Relaxed crystal structures

SnSe2 (Pnma), relaxed in r2SCAN+rVV10:
{"group": "Pbnm", "cell": {"a": 6.14, "b": 13.139, "c": 3.896}, "sites": [["Sn", "4c", -0.0141, 0.8718, 0.25], ["Se", "4c", 0.7424, 0.1944, 0.25], ["Se", "4c", 0.2519, 0.0408, 0.25]]}

SnSe2 (P42/nmc), relaxed in r2SCAN+rVV10:
{"group": "P4_2/nmc", "origin": 1, "cell": {"a": 3.927, "c": 11.413}, "sites": [["Sn", "2a", 0, 0, 0], ["Se", "4d", 0, 0.5, 0.143]]}
